Relaxed point defects in Ba2BiGa11O20 (Cm)

Each is one defect in a periodic cell, named by the atoms that it adds and removes. Nearby atoms may have rearranged, and its site needn't be the most stable one. Unless it was free, the lattice is the bulk crystal's, which may come from another functional.

One interstitial Bi atom (Ba4Bi3Ga22O40, charge +5), loosely relaxed in r2SCAN:
69
Lattice="6.2566 5.8666 4.8875 -6.2566 5.8666 -4.8875 -3.1632 0 9.733" pbc="T T T"
O -4.813 5.868 -1.217
O -1.768 5.867 -1.028
Ga -1.114 4.285 -0.455
Ga -1.113 7.447 -0.453
Ba -7.633 5.863 -0.223
Ba -3.831 5.864 1.15
O -1.442 4.224 1.35
O -1.444 7.508 1.353
Ga -1.954 2.545 1.932
Ga -1.958 9.189 1.927
Ga 1.162 1.629 2.913
O -0.647 1.841 2.943
Ga -6.44 4.264 2.902
Ga -6.44 7.463 2.903
O -0.643 9.939 2.889
Ga 1.171 10.108 2.907
Bi -0.359 5.869 3.038
O -3.303 3 3.17
O -3.297 8.74 3.175
O -5.783 5.864 3.468
Ga 3.132 4.298 3.641
O -2.618 5.868 3.597
Ga 3.136 7.434 3.643
O 1.913 2.885 4.078
O 1.913 8.849 4.075
O 1.833 5.87 4.158
Ga -2.669 4.177 4.405
Ga -2.669 7.557 4.406
O -0.759 4.43 4.669
O -0.759 7.316 4.658
Ba 6.079 5.856 4.983
Ga 0.638 3.307 5.325
Ga 0.643 8.423 5.325
O 3.627 4.473 5.545
O -3.701 1.511 5.594
O 3.638 7.257 5.55
O -3.703 10.221 5.595
O 0.172 1.717 6.026
O -7.656 4.362 6.031
O -7.684 7.373 6.031
O 0.171 10.012 6.025
Ba -5.432 5.878 6.145
Ga 2.393 5.866 6.112
O -3.004 4.274 6.193
O -3.003 7.459 6.193
Bi -0.96 5.864 6.628
O 0.924 4.519 6.712
O 0.928 7.208 6.706
Ga -3.285 2.636 7.021
Ga -3.285 9.097 7.023
O 2.672 5.866 8.055
O -2.001 1.912 8.167
O -4.731 2.85 8.194
O -4.729 8.883 8.196
O -2.002 9.822 8.167
Ga 1.695 4.236 8.568
Ga 1.699 7.496 8.565
O 0.387 2.915 9.015
O 0.385 8.808 9.007
O -2.334 4.409 9.208
O -2.334 7.326 9.214
O 0.499 5.864 9.428
Ga -1.26 2.96 9.888
Ga -1.253 8.77 9.892
Bi -1.341 5.866 10.392
Ga 1.671 5.867 11.022
O -0.867 4.184 11.469
O -0.863 7.547 11.469
O 1.034 5.865 12.723

One interstitial Bi atom (Ba4Bi3Ga22O40, charge +3), loosely relaxed in r2SCAN:
69
Lattice="6.2566 5.8666 4.8875 -6.2566 5.8666 -4.8875 -3.1632 0 9.733" pbc="T T T"
Ga -4.955 4.306 -1.91
Ga -4.731 7.381 -1.881
O -4.151 5.769 -1.164
Ga -0.881 4.227 -0.481
Ga -0.895 7.538 -0.462
Bi -3.796 3.421 1.294
O -1.266 4.037 1.31
O -1.394 7.652 1.282
Ba -3.96 6.743 1.365
Ga -1.811 9.289 2.075
Ga -1.358 2.43 2.26
Bi 0.412 5.779 2.687
O -0.284 1.154 2.835
O -3.206 8.776 3.242
O -2.933 2.747 3.35
O -6.101 5.948 3.329
O -0.493 9.757 3.307
Ga 3.285 7.407 3.638
O -3.255 5.743 3.725
Ga 3.296 4.301 3.768
O -0.602 4.122 3.924
O 1.821 8.697 4.08
O 1.975 2.873 4.222
O 1.957 5.853 4.241
O -0.81 7.024 4.261
Ga -2.433 4.26 4.388
Ga -2.655 7.365 4.357
Ba -9.362 5.88 4.825
Ga 0.089 8.419 4.922
Ga 0.522 3.497 5.269
O 3.837 4.606 5.676
O 3.726 7.506 5.675
Ba -5.29 5.747 5.941
O -0.119 1.938 5.972
O 0.142 9.939 5.975
O -2.89 4.117 6.145
O -7.405 7.538 6.093
O -3.067 7.592 6.116
Ga 2.395 5.92 6.16
O 1.013 4.598 6.621
O 1.198 7.566 6.553
Ga -3.543 2.526 6.836
Ga -3.541 9.239 6.81
O -2.232 10.245 7.578
Ga -0.434 10.141 7.749
Ga -0.551 1.722 7.759
Bi -1.667 5.871 7.841
O -2.348 1.65 7.87
O 2.705 5.879 8.042
O -4.882 3.026 8.091
O -4.778 8.842 8.165
O -4.142 5.883 8.443
Ga 1.583 4.309 8.493
Ga 1.553 7.369 8.588
O 0.28 2.95 8.877
O 0.368 8.923 8.945
O 0.225 5.941 9.062
O -2.199 7.585 9.132
O -2.186 4.273 9.258
Ba 4.523 5.876 9.901
Ga -0.945 8.417 10.208
Ga -0.905 3.334 10.257
O 1.954 4.456 10.409
O 2.026 7.268 10.451
O -1.413 10.035 10.947
Ga 0.734 5.858 11.01
O -0.647 7.226 11.572
O -0.683 4.508 11.663
O 1.195 5.884 12.896

O in place of one Ba atom (Ba3Bi2Ga22O41, charge +2), loosely relaxed in r2SCAN:
68
Lattice="6.2566 5.8666 4.8875 -6.2566 5.8666 -4.8875 -3.1632 0 9.733" pbc="T T T"
O -4.502 5.878 -1.49
O -1.493 5.835 -0.965
Ga -0.828 4.228 -0.395
Ga -0.846 7.444 -0.395
Ba -3.725 5.82 1.035
O -5.912 7.522 1.235
O -1.306 4.094 1.367
O -1.32 7.628 1.359
Ga -1.918 2.449 1.972
Ga -1.904 9.285 1.966
Ga 1.063 1.594 2.789
Ga 1.042 10.161 2.819
O -0.723 1.622 3.036
Bi -0.158 5.848 3.003
Ga -6.511 7.489 2.979
Ga -6.514 4.299 3.05
O -0.741 10.125 3.059
O -3.273 2.973 3.205
O -3.256 8.784 3.192
O -2.665 5.864 3.514
O -5.933 5.887 3.644
Ga 3.08 4.128 3.747
Ga 3.081 7.655 3.764
O 1.739 2.87 4.008
O 1.956 5.874 4.109
O 1.756 8.949 4.104
Ga -2.619 4.24 4.396
O -0.743 4.265 4.41
Ga -2.611 7.504 4.362
O -0.737 7.455 4.373
Ba -1.621 0.072 4.924
Ga 0.537 3.297 5.359
Ga 0.477 8.437 5.369
O 3.565 4.435 5.543
O 3.552 7.31 5.552
O -3.186 4.203 6.132
Ga 2.309 5.884 6.074
O -3.158 7.568 6.111
O 0.024 10.026 6.153
Ba -5.625 5.833 6.288
O 0.908 4.524 6.674
O 0.903 7.24 6.685
Ga -3.761 9.148 6.764
Ga -3.522 2.537 6.851
O -2.057 1.584 7.46
Bi -1.306 5.87 7.666
O -2.327 10.266 7.781
O 2.743 5.884 7.959
O -4.717 2.886 8.242
O -4.791 8.752 8.227
O -2.96 11.434 8.418
Ga 1.69 4.291 8.456
Ga 1.667 7.466 8.476
O 0.36 2.966 8.982
O 0.288 8.779 8.984
O -2.137 4.372 9.135
O 0.321 5.882 9.054
O -2.158 7.395 9.113
Ga -0.931 3.454 10.237
Ga -0.968 8.272 10.271
O 2.222 4.539 10.381
O 2.161 7.256 10.406
O -1.399 1.842 10.872
Ga 0.878 5.896 10.874
O -1.448 9.888 10.892
O -0.191 4.491 11.609
O -0.271 7.234 11.645
O 2.057 5.631 13.034

O in place of one Ba atom (Ba3Bi2Ga22O41, charge -2), loosely relaxed in r2SCAN:
68
Lattice="6.2566 5.8666 4.8875 -6.2566 5.8666 -4.8875 -3.1632 0 9.733" pbc="T T T"
O -4.658 5.89 -1.351
O -1.664 5.841 -0.972
Ga -0.936 4.261 -0.478
Ga -0.961 7.44 -0.495
Ba -7.819 5.87 0.053
Ba -3.666 5.863 1.042
O -5.914 7.55 1.234
O -1.403 4.11 1.305
O -1.439 7.64 1.268
Ga -1.902 9.259 1.997
Ga -1.959 2.534 2.082
Ga 1.128 1.655 2.885
Ga 1.166 10.118 2.872
O -0.708 1.615 3.014
Bi -0.136 5.769 3.038
Ga -6.468 7.473 2.986
O -0.673 10.176 2.959
O -3.338 3.036 3.279
O -3.207 8.819 3.302
O -5.596 5.742 3.416
O -2.477 5.969 3.489
Ga 3.203 4.301 3.689
Ga 3.235 7.437 3.7
O 1.849 2.925 4.067
O 1.962 8.891 4.066
O 1.837 5.875 4.241
O -0.591 7.549 4.285
O -0.796 4.251 4.409
Ga -2.455 7.569 4.446
Ga -3.043 4.475 4.474
O -4.851 5.432 4.683
Ba 6.196 5.88 4.947
Ga 0.526 3.357 5.347
Ga 0.684 8.381 5.334
O 3.641 4.487 5.591
O 3.626 7.289 5.632
Ga 2.341 5.864 6.148
O 0.288 10.013 6.066
O -2.724 7.7 6.23
O -2.842 4.11 6.264
O 0.982 4.478 6.735
O 0.981 7.224 6.713
Ga -3.362 2.466 6.916
Ga -3.407 9.276 6.917
O -2.022 1.465 7.729
Bi -1.343 5.848 7.657
O -2.088 10.271 7.741
Ga -0.298 10.004 7.808
O 2.777 5.88 8.043
O -4.674 8.906 8.232
O -4.608 2.77 8.275
Ga 1.673 4.307 8.584
Ga 1.664 7.425 8.577
O 0.218 8.67 8.931
O 0.324 2.935 9.006
O -2.224 4.363 9.083
O 0.332 5.839 9.106
O -2.26 7.317 9.092
Ga -1.032 3.422 10.196
Ga -1.08 8.278 10.203
O 2.172 4.492 10.47
O 2.181 7.259 10.467
O -1.729 1.889 10.836
O -1.74 9.835 10.821
Ga 0.833 5.873 11.049
O -0.483 4.476 11.556
O -0.465 7.265 11.564
O 1.177 5.86 12.942

O in place of one Ba atom (Ba3Bi2Ga22O41, charge -4), loosely relaxed in r2SCAN:
68
Lattice="6.2566 5.8666 4.8875 -6.2566 5.8666 -4.8875 -3.1632 0 9.733" pbc="T T T"
O -4.742 5.866 -1.218
Ga -1.059 4.477 -0.604
Ga -1.061 7.257 -0.602
O -2.178 5.865 -0.125
O -1.025 3.969 1.271
O -1.033 7.762 1.272
Ba -4.068 5.871 1.375
Ga -1.838 2.503 1.964
Ga -1.84 9.231 1.964
Bi 0.224 5.867 2.73
Ga 1.167 1.613 2.922
Ga 1.167 10.119 2.921
O -0.677 1.591 3.028
O -0.677 10.143 3.026
O -3.217 2.98 3.192
O -3.217 8.755 3.194
O -5.988 5.866 3.416
Ga 3.259 4.274 3.643
Ga 3.26 7.46 3.643
O -2.915 5.868 3.725
O 1.894 2.915 4.063
O 1.893 8.816 4.061
O -0.58 4.362 4.167
O 1.929 5.867 4.162
O -0.58 7.372 4.168
Ga -2.455 4.231 4.351
Ga -2.455 7.504 4.353
Ba 6.234 5.865 4.928
Ga 0.561 3.405 5.287
Ga 0.562 8.33 5.287
O 3.747 4.487 5.537
O 3.749 7.247 5.537
O 0.113 1.805 6.052
O -2.521 3.876 6.121
Ga 2.423 5.867 6.117
O -2.517 7.862 6.123
O 0.116 9.93 6.052
O 1.131 4.476 6.628
O 1.132 7.258 6.628
Ga -3.45 2.493 6.889
Ga -3.451 9.241 6.89
Bi -1.727 5.868 7.589
O -3.797 5.869 7.722
O -2.219 1.495 7.801
Ga -0.403 1.624 7.835
Ga -0.403 10.109 7.833
O -2.218 10.239 7.801
O 2.81 5.866 8.016
O -4.765 2.945 8.128
O -4.763 8.791 8.133
Ga 1.608 4.326 8.516
Ga 1.609 7.407 8.515
O 0.243 2.977 8.919
O 0.24 8.752 8.915
O -2.274 4.329 9.104
O 0.369 5.866 9.076
O -2.276 7.402 9.108
Ba 4.629 5.866 9.822
Ga -1.097 3.393 10.17
Ga -1.097 8.339 10.17
O 2.135 4.446 10.424
O 2.136 7.287 10.423
O -1.601 1.802 10.885
O -1.602 9.929 10.884
Ga 0.802 5.867 10.961
O -0.57 4.495 11.536
O -0.568 7.238 11.536
O 1.209 5.866 12.849

O in place of one Ba atom (Ba3Bi2Ga22O41, charge +1, atomic moments summing to 0.9 μB), loosely relaxed in r2SCAN:
68
Lattice="6.2566 5.8666 4.8875 -6.2566 5.8666 -4.8875 -3.1632 0 9.733" pbc="T T T"
O -4.493 5.885 -1.494
O -1.498 5.828 -0.958
Ga -0.824 4.223 -0.397
Ga -0.845 7.437 -0.398
Ba -3.724 5.792 1.038
O -5.82 7.506 1.231
O -1.289 4.085 1.37
O -1.304 7.629 1.359
Ga -1.906 2.445 1.984
Ga -1.886 9.288 1.971
Ga 1.053 1.597 2.792
Ga 1.04 10.167 2.824
Ga -6.538 7.509 2.942
Bi -0.13 5.829 3.03
O -0.725 1.624 3.059
Ga -6.565 4.312 3.054
O -0.735 10.121 3.078
O -3.274 2.984 3.197
O -3.243 8.782 3.191
O -2.672 5.869 3.506
O -5.976 5.9 3.639
Ga 3.101 4.131 3.743
Ga 3.094 7.655 3.767
O 1.724 2.907 3.976
O 1.963 5.883 4.115
O 1.765 8.953 4.113
Ga -2.631 4.253 4.397
O -0.752 4.273 4.442
O -0.728 7.435 4.381
Ga -2.605 7.502 4.357
Ba -1.622 0.087 4.946
Ga 0.549 3.287 5.365
Ga 0.476 8.441 5.371
O 3.552 4.414 5.549
O 3.562 7.309 5.558
O -3.257 4.241 6.106
Ga 2.324 5.879 6.083
O -3.148 7.567 6.107
O 0.019 10.025 6.158
Ba -5.625 5.854 6.278
O 0.901 4.525 6.682
O 0.907 7.24 6.685
Ga -3.51 2.56 6.844
Ga -3.738 9.15 6.773
O -2.037 1.673 7.392
Bi -1.29 5.863 7.668
O -2.343 10.223 7.777
O 2.743 5.885 7.965
O -4.723 2.897 8.235
O -4.806 8.72 8.207
Ga 1.7 4.283 8.461
Ga 1.666 7.471 8.48
O -3.027 11.374 8.46
O 0.367 2.959 8.979
O 0.277 8.786 8.971
O -2.134 4.381 9.142
O 0.32 5.886 9.063
O -2.156 7.382 9.12
Ga -0.922 3.449 10.23
Ga -0.958 8.262 10.271
O 2.222 4.524 10.371
O 2.149 7.273 10.397
O -1.415 1.849 10.873
Ga 0.905 5.89 10.884
O -1.432 9.877 10.905
O -0.196 4.495 11.603
O -0.27 7.224 11.65
O 2.002 5.608 12.985

O in place of one Ba atom (Ba3Bi2Ga22O41, charge -1, atomic moments summing to 0.9 μB), loosely relaxed in r2SCAN:
68
Lattice="6.2566 5.8666 4.8875 -6.2566 5.8666 -4.8875 -3.1632 0 9.733" pbc="T T T"
O -4.603 5.865 -1.358
O -1.656 5.864 -0.957
Ga -0.941 4.275 -0.475
Ga -0.942 7.453 -0.473
Ba -7.839 5.861 0.075
Ba -3.62 5.86 1.027
O -5.914 4.17 1.229
O -5.908 7.557 1.231
O -1.374 4.093 1.312
O -1.378 7.635 1.313
Ga -1.894 2.478 2.039
Ga -1.895 9.253 2.038
Ga 1.159 1.621 2.885
Ga 1.161 10.109 2.885
Bi 0.054 5.865 2.974
O -0.672 1.623 3.073
O -0.671 10.12 3.058
O -3.233 2.962 3.297
O -3.23 8.774 3.302
O -6.069 5.861 3.618
O -2.648 5.867 3.578
Ga 3.247 4.285 3.7
Ga 3.249 7.44 3.701
O 1.93 2.878 4.068
O 1.934 8.855 4.07
O 1.858 5.87 4.245
O -0.622 4.271 4.332
O -0.62 7.467 4.325
Ga -2.526 4.25 4.443
O -5.009 5.856 4.448
Ga -2.523 7.484 4.444
Ba 6.235 5.864 4.91
Ga 0.65 3.341 5.335
Ga 0.653 8.389 5.334
O 3.651 4.471 5.612
O 3.658 7.254 5.615
O -2.78 4.076 6.229
Ga 2.36 5.864 6.171
O -2.772 7.656 6.231
O 0.995 4.48 6.724
O 0.995 7.247 6.722
Ga -3.451 2.491 6.879
Ga -3.451 9.238 6.88
O -2.123 1.479 7.667
Bi -1.36 5.864 7.684
O -2.126 10.252 7.671
Ga -0.361 1.786 7.791
Ga -0.364 9.939 7.79
O 2.777 5.866 8.057
O -4.666 2.823 8.243
O -4.662 8.906 8.247
Ga 1.669 4.304 8.58
Ga 1.67 7.426 8.579
O 0.274 2.982 8.988
O 0.268 8.738 8.983
O -2.237 4.375 9.084
O 0.321 5.862 9.098
O -2.238 7.348 9.09
Ga -1.062 3.436 10.215
Ga -1.062 8.288 10.217
O 2.129 4.48 10.461
O 2.13 7.248 10.46
O -1.75 1.89 10.831
O -1.748 9.835 10.831
Ga 0.799 5.863 11.04
O -0.523 4.486 11.582
O -0.521 7.241 11.583
O 1.173 5.862 12.931

O in place of one Ba atom (Ba3Bi2Ga22O41, charge -3, atomic moments summing to 0.8 μB), loosely relaxed in r2SCAN:
68
Lattice="6.2566 5.8666 4.8875 -6.2566 5.8666 -4.8875 -3.1632 0 9.733" pbc="T T T"
O -4.667 5.864 -1.411
O -1.689 5.865 -0.973
Ga -0.966 4.275 -0.498
Ga -0.965 7.454 -0.497
Ba -7.865 5.864 0.097
Ba -3.803 5.863 1.032
O 1.362 1.925 1.115
O 1.361 9.8 1.114
O -1.386 4.089 1.284
O -1.386 7.64 1.286
Ga -1.955 2.524 2.074
Ga -1.955 9.206 2.073
Ga 1.103 1.652 2.898
Ga -6.521 4.276 2.939
Bi -0.181 5.865 2.905
Ga -6.521 7.451 2.939
Ga 1.104 10.076 2.898
O -0.727 1.625 3.064
O -0.727 10.11 3.057
O -2.371 5.865 3.228
O -3.297 3.03 3.316
O -5.692 5.863 3.319
O -3.296 8.701 3.316
Ga 3.196 4.316 3.694
Ga 3.196 7.411 3.693
O 1.857 2.921 4.063
O 1.858 8.808 4.063
O 1.883 5.866 4.233
O -0.733 4.31 4.33
O -0.732 7.424 4.326
Ga -2.732 4.432 4.474
Ga -2.731 7.298 4.473
Ba 6.208 5.863 4.935
O -4.012 5.866 5.099
Ga 0.523 3.393 5.321
Ga 0.525 8.336 5.321
O 3.652 4.449 5.624
O 3.656 7.278 5.625
O 0.235 1.743 6.045
O 0.235 9.985 6.044
Ga 2.352 5.865 6.149
O -2.569 3.962 6.271
O -2.569 7.767 6.27
O 0.99 4.495 6.712
O 0.992 7.233 6.712
Ga -3.373 2.45 6.925
Ga -3.372 9.279 6.925
Bi -1.357 5.864 7.674
O -2.091 1.446 7.775
O -2.09 10.283 7.773
O 2.766 5.864 8.052
O -4.673 2.818 8.224
O -4.668 8.914 8.228
Ga 1.652 4.279 8.573
Ga 1.653 7.448 8.573
O 0.243 2.975 8.944
O 0.241 8.75 8.941
O -2.261 4.409 9.113
O 0.329 5.864 9.098
O -2.261 7.318 9.114
Ga -1.065 3.431 10.182
Ga -1.065 8.295 10.182
O 2.17 4.473 10.463
O 2.17 7.255 10.464
Ga 0.83 5.863 11.038
O -0.462 4.464 11.541
O -0.461 7.263 11.541
O 1.189 5.864 12.933

O in place of one Ga atom (Ba4Bi2Ga21O41, charge +1), loosely relaxed in r2SCAN:
68
Lattice="6.2566 5.8666 4.8875 -6.2566 5.8666 -4.8875 -3.1632 0 9.733" pbc="T T T"
O -4.363 5.885 -1.605
O -1.65 5.904 -0.922
Ga -0.907 4.281 -0.478
Ga -0.916 7.481 -0.388
Ba -3.699 5.88 1.076
O -5.936 4.23 1.184
O -1.327 4.12 1.3
O -1.32 7.67 1.391
Ga -1.877 2.473 1.915
Ga -1.861 9.292 2.1
O -0.538 1.487 2.665
Ga -6.597 4.268 2.912
Ga 1.163 10.11 2.862
Ga 1.21 1.666 2.988
Bi -0.069 5.896 3.029
Ga -6.602 7.502 2.95
O -0.628 10.164 3.095
O -3.143 2.898 3.227
O -3.196 8.837 3.329
O -2.659 5.883 3.534
O -6.079 5.873 3.636
Ga 3.188 7.434 3.629
Ga 3.277 4.272 3.866
O 1.864 8.81 4.007
O 1.919 2.924 4.13
O 1.852 5.778 4.199
Ga -2.535 4.233 4.344
O -0.66 4.198 4.315
Ga -2.581 7.491 4.443
O -0.695 7.455 4.433
Ba -1.641 0.032 4.991
Ga 0.611 8.449 5.343
Ga 0.606 3.371 5.406
O 3.677 7.241 5.498
O 3.714 4.518 5.676
O -3.151 4.216 6.042
O 0.275 1.704 6.071
Ba -5.389 5.761 6.188
Ga 2.361 5.906 6.164
O -3.205 7.542 6.153
O 0.972 4.54 6.734
O 1.072 7.297 6.677
Ga -3.433 2.594 6.877
Ga -3.527 9.221 6.879
O -2.156 1.544 7.643
O -2.163 10.17 7.625
Bi -1.353 5.877 7.699
O 2.77 5.879 8.051
O -4.769 2.899 8.157
O -4.746 8.85 8.257
Ga 1.678 7.481 8.524
Ga 1.64 4.326 8.572
O -2.32 4.336 8.747
O 0.306 8.814 8.946
O 0.49 2.82 8.986
O 0.319 5.898 9.089
O -2.242 7.392 9.085
Ba -3.163 0.052 9.638
Ga -1.023 8.311 10.157
O -0.959 3.245 10.419
O 2.162 7.327 10.43
O 2.047 4.49 10.475
O -1.546 9.936 10.822
O -1.146 1.941 10.947
Ga 0.904 5.975 10.95
O -0.621 4.115 11.33
O -0.547 7.172 11.511
O 1.079 5.741 12.834

O in place of one Ga atom (Ba4Bi2Ga21O41, charge +3), loosely relaxed in r2SCAN:
68
Lattice="6.2566 5.8666 4.8875 -6.2566 5.8666 -4.8875 -3.1632 0 9.733" pbc="T T T"
O -4.309 5.888 -1.653
O -1.43 5.788 -0.988
Ga -0.888 4.131 -0.504
Ga -0.778 7.409 -0.449
Ba -3.61 5.849 0.988
O -1.219 4.026 1.28
O -5.884 4.237 1.259
O -1.236 7.614 1.32
Ga -1.871 2.426 1.934
Ga -1.781 9.223 2.048
O -0.551 1.413 2.688
Ga 1.229 10.08 2.843
Ga 1.186 1.652 3.021
Ga -6.629 4.295 2.956
Bi -0.049 5.876 3.018
O -0.572 10.096 3.086
O -3.166 2.901 3.194
O -3.147 8.859 3.283
O -2.694 5.917 3.462
O -6.505 5.978 3.727
Ga 3.138 7.355 3.657
Ga 3.313 4.181 3.876
O 1.882 8.802 4.042
O 1.894 2.884 4.188
O 1.849 5.748 4.224
Ga -2.601 4.279 4.29
O -0.723 4.231 4.353
O -0.668 7.43 4.421
Ga -2.55 7.509 4.394
Ba -1.589 11.674 4.911
Ga 0.594 8.474 5.344
Ga 0.539 3.363 5.402
O 3.598 7.23 5.539
O 3.744 4.476 5.673
O -3.369 4.317 5.927
O 0.132 1.718 6.107
O -3.053 7.566 6.14
Ga 2.374 5.845 6.152
Ba -5.39 6.033 6.172
Ga -3.696 2.719 6.702
O 0.85 7.241 6.731
O 0.923 4.522 6.76
Ga -3.495 9.21 6.873
Bi -1.037 6.02 7.453
O -2.193 10.227 7.622
Ga -0.279 1.777 7.895
O -2.124 2.53 7.893
O 2.755 5.899 8.015
O -4.82 2.808 8.156
O -4.754 8.721 8.194
O -2.238 3.87 8.519
Ga 1.699 7.49 8.54
Ga 1.695 4.313 8.592
O -2.109 7.346 8.984
O 0.364 8.863 8.988
O 0.638 2.776 9.108
O 0.351 5.894 9.091
Ba -3.155 0.025 9.683
Ga -0.994 8.284 10.152
O 2.252 7.228 10.444
O -0.931 3.33 10.484
O 2.083 4.493 10.48
O -1.587 9.887 10.793
O -1.283 2.072 10.948
Ga 0.902 5.917 10.981
O -0.604 4.18 11.426
O -0.508 7.149 11.511
O 1.089 5.685 12.869

O in place of one Ga atom (Ba4Bi2Ga21O41, charge -1), loosely relaxed in r2SCAN:
68
Lattice="6.2566 5.8666 4.8875 -6.2566 5.8666 -4.8875 -3.1632 0 9.733" pbc="T T T"
O -4.384 5.864 -1.512
O -1.779 5.911 -0.566
Ga -0.827 4.264 -0.314
O -1.394 7.223 -0.064
Ba -3.874 5.81 1.176
O -1.204 4.003 1.442
O -1.448 7.311 1.427
Ga -1.863 9.167 1.924
Ga -1.849 2.387 2.057
Ga 1.246 10.077 2.847
Ga 1.173 1.63 2.885
Ga -6.615 4.247 2.943
Bi 0.235 5.753 2.915
O -0.578 10.05 2.858
O -0.628 1.464 3.025
O -3.139 8.795 3.247
O -3.159 2.924 3.275
Ga 3.286 4.201 3.567
O -6.11 5.887 3.627
O -2.968 5.872 3.629
Ga 3.27 7.451 3.678
O 1.799 2.969 4.009
O 1.931 8.843 4.088
O 1.929 5.889 4.236
O -0.596 7.394 4.234
Ga -2.576 4.28 4.409
O -0.687 4.33 4.39
Ga -2.464 7.463 4.359
Ba -1.647 11.661 4.985
Ga 0.58 3.336 5.35
Ga 0.612 8.345 5.316
O 3.765 4.381 5.48
O 3.736 7.225 5.572
O 0.229 1.692 6.076
O -3.185 4.238 6.124
Ga 2.432 5.822 6.123
O -2.926 7.578 6.108
O 0.244 9.983 6.069
Ba -5.37 6.162 6.291
O 1.137 4.44 6.678
O 1.018 7.212 6.688
Ga -3.519 2.582 6.863
Ga -3.497 9.18 6.892
O -2.178 10.223 7.63
O -2.196 1.68 7.737
Bi -1.284 6.022 7.69
O -5.052 8.732 7.701
Ga -0.38 1.634 7.826
O 2.834 5.883 7.997
O -4.746 3.034 8.231
Ga 1.706 4.297 8.542
Ga 1.705 7.451 8.538
O 0.312 2.954 8.949
O -2.023 7.521 8.88
O 0.438 8.874 8.951
O -2.201 4.45 9.076
O 0.394 5.878 9.059
Ba -3.131 11.703 9.677
Ga -0.95 8.342 10.118
Ga -1.005 3.477 10.167
O 2.148 4.493 10.404
O 2.165 7.274 10.444
O -1.523 1.847 10.842
O -1.374 9.984 10.83
Ga 0.833 5.887 11
O -0.695 4.646 11.525
O -0.48 7.316 11.551
O 1.205 5.874 12.877

O in place of one Ga atom (Ba4Bi2Ga21O41, charge -3), loosely relaxed in r2SCAN:
68
Lattice="6.2566 5.8666 4.8875 -6.2566 5.8666 -4.8875 -3.1632 0 9.733" pbc="T T T"
O -4.449 5.879 -1.402
O -1.534 6.008 -0.895
Ga -0.932 4.328 -0.46
Ga -1.037 7.788 -0.331
O -1.672 9.769 0.173
O -1.944 1.564 0.393
Ba -3.611 5.958 1.078
O -5.9 4.186 1.206
O 1.591 1.814 1.255
O -1.335 4.169 1.343
O -1.411 7.605 1.515
Ga -1.797 2.443 1.936
Ga -1.933 9.476 2.009
Bi 0.355 5.89 2.839
Ga 1.151 1.668 3.032
Ga 1.168 10.079 3.024
O -0.664 1.652 3.148
O -3.213 2.86 3.142
O -3.303 8.764 3.188
O -0.633 10.01 3.234
O -3.106 5.834 3.617
Ga 3.309 4.304 3.659
O -6.325 5.88 3.667
Ga 3.276 7.385 3.743
O 1.913 2.965 4.195
Ga -2.515 4.236 4.248
O -0.633 4.351 4.23
O 2.025 5.824 4.179
Ga -2.479 7.443 4.217
O 1.91 8.762 4.177
O -0.609 7.309 4.305
Ba -9.268 5.872 4.682
Ga 0.55 3.458 5.396
Ga 0.541 8.341 5.377
O -3.036 4.193 5.992
O -2.971 7.554 5.977
O 0.326 1.724 6.076
Ba -5.389 5.99 6.234
Ga -3.532 9.139 6.734
Ga -3.544 2.602 6.768
O 3.341 5.33 6.829
O 0.525 7.339 6.913
O 0.4 4.372 6.976
O -2.19 1.642 7.534
O -2.181 10.117 7.494
Bi -1.239 5.923 7.591
Ga -0.372 1.657 7.784
O -4.959 8.545 7.754
Ga -0.361 10.1 7.794
O -4.843 3.169 7.966
O 2.677 5.72 8.102
Ga 1.544 4.185 8.538
Ga 1.572 7.481 8.505
O 0.303 2.764 9.126
O -2.233 4.295 9.066
O 0.253 5.934 9.125
O -2.318 7.602 9.128
O 0.335 8.948 9.083
Ba 4.597 5.86 9.918
Ga -1.085 3.395 10.211
Ga -1.054 8.392 10.22
O 2.045 4.474 10.386
O 2.107 7.268 10.363
Ga 0.761 5.887 10.983
O -1.482 9.998 10.998
O -0.642 4.536 11.557
O -0.581 7.271 11.587
O 1.261 5.863 12.792

O in place of one Ga atom (Ba4Bi2Ga21O41, charge -5), loosely relaxed in r2SCAN:
68
Lattice="6.2566 5.8666 4.8875 -6.2566 5.8666 -4.8875 -3.1632 0 9.733" pbc="T T T"
O -4.441 5.885 -1.392
O -1.496 6.025 -0.958
Ga -0.929 4.368 -0.43
Ga -1.068 7.813 -0.363
O -1.711 9.721 0.153
O -5.951 4.205 1.113
Ba -3.731 6.05 1.138
O -1.439 4.155 1.323
O -1.488 7.488 1.479
O -3.924 9.217 1.77
Ga -1.873 2.447 1.943
O 2.502 7.278 1.987
Ga -1.995 9.257 1.982
O -0.55 10.269 2.683
Bi 0.439 5.799 2.861
Ga 1.245 10.081 2.926
O -0.663 1.624 3.03
Ga 1.146 1.653 2.961
O -3.189 2.928 3.211
O -6.244 5.884 3.541
Ga 3.305 4.238 3.621
O -3.006 5.891 3.689
Ga 3.291 7.372 3.781
O -2.646 9.133 3.845
O 1.87 2.961 4.042
O 2.046 5.745 4.238
O -0.447 7.333 4.248
O 1.957 8.832 4.192
Ga -2.421 4.254 4.319
O -0.542 4.358 4.333
Ga -2.302 7.433 4.387
O 4.132 7.237 5.425
Ga 0.627 8.342 5.396
Ga 0.776 3.515 5.559
O 0.147 1.758 5.976
O -3.053 4.199 6.041
O -7.461 4.122 6.086
Ba -5.351 5.998 6.127
O -2.959 7.51 6.096
Ga -3.56 9.181 6.638
Ga -3.508 2.599 6.848
O 0.455 7.392 6.917
O 0.109 4.419 7.151
O -2.212 10.18 7.403
Bi -1.311 5.955 7.641
O -2.214 1.68 7.742
Ga -0.387 1.684 7.732
O -4.969 8.561 7.686
Ga -0.391 10.1 7.725
O -4.799 3.099 8.096
O 2.548 5.908 8.083
Ga 1.778 4.194 8.316
Ga 1.569 7.454 8.521
O 0.398 9.033 9.027
O 0.428 2.699 9.088
O -2.226 4.326 9.155
O -2.387 7.786 9.192
O -0.015 6.397 9.308
Ba 4.541 5.795 9.706
Ba -3.049 11.63 9.658
Ga -0.978 3.354 10.15
Ga -0.92 8.3 10.179
O 1.908 4.504 10.323
O 2.086 7.32 10.466
O -1.519 1.771 10.916
Ga 0.76 5.909 10.996
O -0.655 4.534 11.522
O 1.258 5.842 12.815
